Relaxed point defects in Ti3AlC2 (P63/mmc)

Each is one defect in a periodic cell, named by the atoms that it adds and removes. Nearby atoms may have rearranged, and its site needn't be the most stable one. Unless it was free, the lattice is the bulk crystal's, which may come from another functional.

Br in place of one C atom (Al18BrC35Ti54), relaxed in r2SCAN:
108
Lattice="-9.2073 0 0 4.6037 -7.9738 0 0 0 18.6314" pbc="T T T"
Ti -4.604 -7.972 0.002
Ti -1.537 -7.972 0.007
Ti 1.537 -7.972 0.007
Ti -6.137 -5.317 0.002
Ti -3.071 -5.317 0.002
Ti 0 -5.315 0.006
Ti -4.604 -2.661 0.007
Ti -1.534 -2.658 0.006
Ti 1.534 -2.658 0.006
C -3.069 -7.088 1.294
C 0 -7.087 1.296
C 3.069 -7.088 1.294
C -4.604 -4.43 1.294
C -1.535 -4.43 1.295
C 1.535 -4.43 1.295
C -6.139 -1.772 1.296
C -3.069 -1.772 1.296
C 0 -1.772 1.295
Ti -4.604 -6.202 2.365
Ti -1.536 -6.201 2.367
Ti 1.536 -6.201 2.367
Ti -6.138 -3.545 2.367
Ti -3.069 -3.545 2.367
Ti 0 -3.544 2.368
Ti -7.674 -0.885 2.367
Ti -4.604 -0.886 2.365
Ti -1.534 -0.885 2.367
Al 0 -5.319 4.643
Al -7.67 -2.656 4.643
Al -4.604 -2.653 4.647
Al -1.537 -2.656 4.643
Al -6.134 -0.002 4.647
Al -3.073 -0.002 4.647
Al -4.604 -7.969 4.651
Al -6.134 -5.318 4.651
Al -3.074 -5.318 4.651
Ti -4.604 -6.202 6.945
Ti -1.524 -6.217 6.916
Ti 1.524 -6.217 6.916
Ti -6.131 -3.527 6.916
Ti -3.077 -3.527 6.916
Ti 0 -3.544 6.905
Ti -7.654 -0.888 6.916
Ti -4.604 -0.886 6.926
Ti -1.553 -0.888 6.916
C -3.063 -7.091 8.006
C 0 -7.091 8.008
C 3.063 -7.091 8.006
C -4.604 -4.423 8.006
C -1.519 -4.421 7.983
C 1.519 -4.421 7.983
C -6.136 -1.77 8.008
C -3.072 -1.77 8.008
C 0 -1.79 7.983
Ti -2.937 -5.24 9.226
Ti 2.937 -5.24 9.226
Ti 0 -0.152 9.226
Ti 0 -5.319 9.305
Ti -7.67 -2.656 9.305
Ti -1.538 -2.656 9.305
Ti -4.604 -2.64 9.3
Ti -6.123 -0.009 9.3
Ti -3.085 -0.009 9.3
C -1.52 -6.198 10.602
C 1.52 -6.198 10.602
C -6.149 -3.534 10.602
C -3.058 -3.534 10.602
C 0 -3.544 10.595
C -7.669 -0.9 10.602
C -4.604 -0.886 10.592
C -1.538 -0.9 10.602
Br -4.604 -6.202 10.696
Ti 0 -7.091 11.683
Ti -1.517 -4.42 11.688
Ti 1.517 -4.42 11.688
Ti -6.135 -1.77 11.683
Ti -3.072 -1.77 11.683
Ti 0 -1.792 11.688
Ti -2.852 -7.213 11.836
Ti 2.852 -7.213 11.836
Ti -4.604 -4.179 11.836
Al -3.042 -5.3 13.993
Al 0 -5.323 13.972
Al 3.042 -5.3 13.993
Al -7.666 -2.654 13.972
Al -1.541 -2.654 13.972
Al -4.604 -2.587 14.031
Al -6.077 -0.036 14.031
Al -3.131 -0.036 14.031
Al 0 -0.032 13.993
Ti -3.068 -7.089 16.262
Ti 0 -7.088 16.284
Ti 3.068 -7.089 16.262
Ti -4.604 -4.428 16.262
Ti -1.533 -4.429 16.274
Ti 1.533 -4.429 16.274
Ti -6.138 -1.772 16.284
Ti -3.069 -1.772 16.284
Ti 0 -1.773 16.274
C -4.604 -6.202 17.337
C -1.537 -6.201 17.345
C 1.537 -6.201 17.345
C -6.138 -3.547 17.345
C -3.07 -3.547 17.345
C 0 -3.544 17.345
C -7.675 -0.884 17.345
C -1.532 -0.884 17.345
C -4.604 -0.886 17.355
